Relaxed structures: Fm-3m Pt(111) on R-3m RbLaO2(0001)

7 cells of Pt(111) on 4 of RbLaO2(0001), with [12-3] along [1-210]; the film is strained by +1.1% and +1.1% in the plane and −1.3% along its normal. The learned potential PET-MAD placed the film on the substrate, for up to three pairs of terminations. DFT then relaxed up to 6 Å on each side of the interface, with the rest of the substrate held and the rest of the film rigid, and the same atoms of each slab alone.

The interface (La12O24Pt42Rb12), relaxed in r2SCAN+rVV10:
90
Lattice="-7.4447 0 0 3.7224 -6.4473 0 0 0 48" pbc="T T F"
Rb -2.057 -3.338 7.342
Rb -3.918 -0.114 7.342
O -0.117 -4.365 9.111
O -1.978 -1.141 9.111
O -3.67 -4.267 9.303
O -5.531 -1.044 9.303
La 1.859 -5.37 10.236
La -0.002 -2.147 10.236
La -1.881 -5.38 10.469
La -3.742 -2.157 10.469
O 1.795 -3.263 11.529
O -0.067 -0.04 11.529
O 0.04 -6.423 11.611
O -1.821 -3.199 11.611
Rb -3.722 -4.298 13.582
Rb 0 -4.298 13.582
Rb -5.583 -1.075 13.582
Rb -1.861 -1.075 13.582
O -1.861 -5.373 15.636
O 1.861 -5.373 15.636
O -3.722 -2.149 15.636
O 0 -2.149 15.636
La -1.861 -3.224 16.828
La 1.861 -3.224 16.828
La -3.722 0 16.828
La 0 0 16.828
O -3.722 -4.298 18.019
O 0 -4.298 18.019
O -5.583 -1.075 18.019
O -1.861 -1.075 18.019
Rb -1.861 -5.373 20.073
Rb 1.861 -5.373 20.073
Rb -3.722 -2.149 20.073
Rb 0 -2.149 20.073
O -1.908 -3.254 22.024
O -3.769 -0.03 22.026
O -3.664 -6.418 22.117
O -5.526 -3.194 22.117
La 0.007 -4.298 23.186
La -1.853 -1.076 23.185
La -3.728 -4.307 23.428
La -5.59 -1.083 23.432
O 1.793 -5.418 24.301
O -0.072 -2.196 24.303
O -1.753 -5.316 24.463
O -3.614 -2.092 24.463
Rb 0.188 -6.353 26.375
Rb -1.701 -3.14 26.38
Pt -0.868 -6.251 29.547
Pt 1.808 -5.331 29.521
Pt -2.989 -4.415 29.525
Pt -0.313 -3.493 29.532
Pt -5.106 -2.569 29.511
Pt -2.452 -1.642 29.529
Pt 0.205 -0.73 29.51
Pt -2.448 -5.94 31.792
Pt 0.222 -5.022 31.791
Pt -4.57 -4.093 31.786
Pt -1.907 -3.183 31.786
Pt 0.752 -2.251 31.782
Pt -4.036 -1.34 31.789
Pt -1.376 -0.414 31.783
Pt -4.037 -5.631 34
Pt -1.375 -4.713 34.002
Pt 1.283 -3.788 33.999
Pt -3.501 -2.871 34
Pt -0.843 -1.949 33.997
Pt -5.63 -1.028 34.001
Pt -2.97 -0.108 33.999
Pt -0.839 -6.246 36.203
Pt 1.82 -5.325 36.203
Pt -2.966 -4.404 36.203
Pt -0.307 -3.483 36.203
Pt -5.093 -2.562 36.203
Pt -2.434 -1.641 36.203
Pt 0.225 -0.72 36.203
Pt -2.432 -5.938 38.42
Pt 0.227 -5.017 38.42
Pt -4.559 -4.096 38.42
Pt -1.9 -3.175 38.42
Pt 0.758 -2.254 38.42
Pt -4.027 -1.333 38.42
Pt -1.369 -0.412 38.42
Pt -4.025 -5.628 40.678
Pt -1.366 -4.707 40.678
Pt 1.292 -3.786 40.678
Pt -3.493 -2.865 40.678
Pt -0.835 -1.944 40.678
Pt -5.62 -1.023 40.678
Pt -2.962 -0.102 40.678

The strained slab of Fm-3m Pt(111) alone (Pt42), relaxed in r2SCAN+rVV10:
42
Lattice="-7.4447 0 0 3.7224 -6.4473 0 0 0 25.6" pbc="T T F"
Pt -0.843 -6.251 7.218
Pt 1.816 -5.33 7.218
Pt -2.97 -4.409 7.218
Pt -0.311 -3.487 7.218
Pt -5.097 -2.566 7.218
Pt -2.438 -1.645 7.218
Pt 0.221 -0.724 7.218
Pt -2.437 -5.947 9.475
Pt 0.222 -5.026 9.475
Pt -4.564 -4.105 9.475
Pt -1.905 -3.184 9.475
Pt 0.753 -2.263 9.475
Pt -4.032 -1.342 9.475
Pt -1.374 -0.421 9.475
Pt -4.033 -5.641 11.692
Pt -1.374 -4.72 11.692
Pt 1.285 -3.799 11.692
Pt -3.501 -2.878 11.692
Pt -0.842 -1.957 11.692
Pt -5.628 -1.036 11.692
Pt -2.969 -0.115 11.692
Pt -0.84 -6.255 13.907
Pt 1.819 -5.334 13.907
Pt -2.967 -4.413 13.907
Pt -0.308 -3.492 13.907
Pt -5.094 -2.571 13.907
Pt -2.435 -1.65 13.907
Pt 0.223 -0.729 13.907
Pt -2.434 -5.947 16.125
Pt 0.225 -5.026 16.125
Pt -4.561 -4.105 16.125
Pt -1.902 -3.184 16.125
Pt 0.757 -2.263 16.125
Pt -4.029 -1.341 16.125
Pt -1.37 -0.42 16.125
Pt -4.027 -5.637 18.382
Pt -1.368 -4.716 18.382
Pt 1.291 -3.795 18.382
Pt -3.495 -2.874 18.382
Pt -0.836 -1.953 18.382
Pt -5.622 -1.032 18.382
Pt -2.963 -0.111 18.382
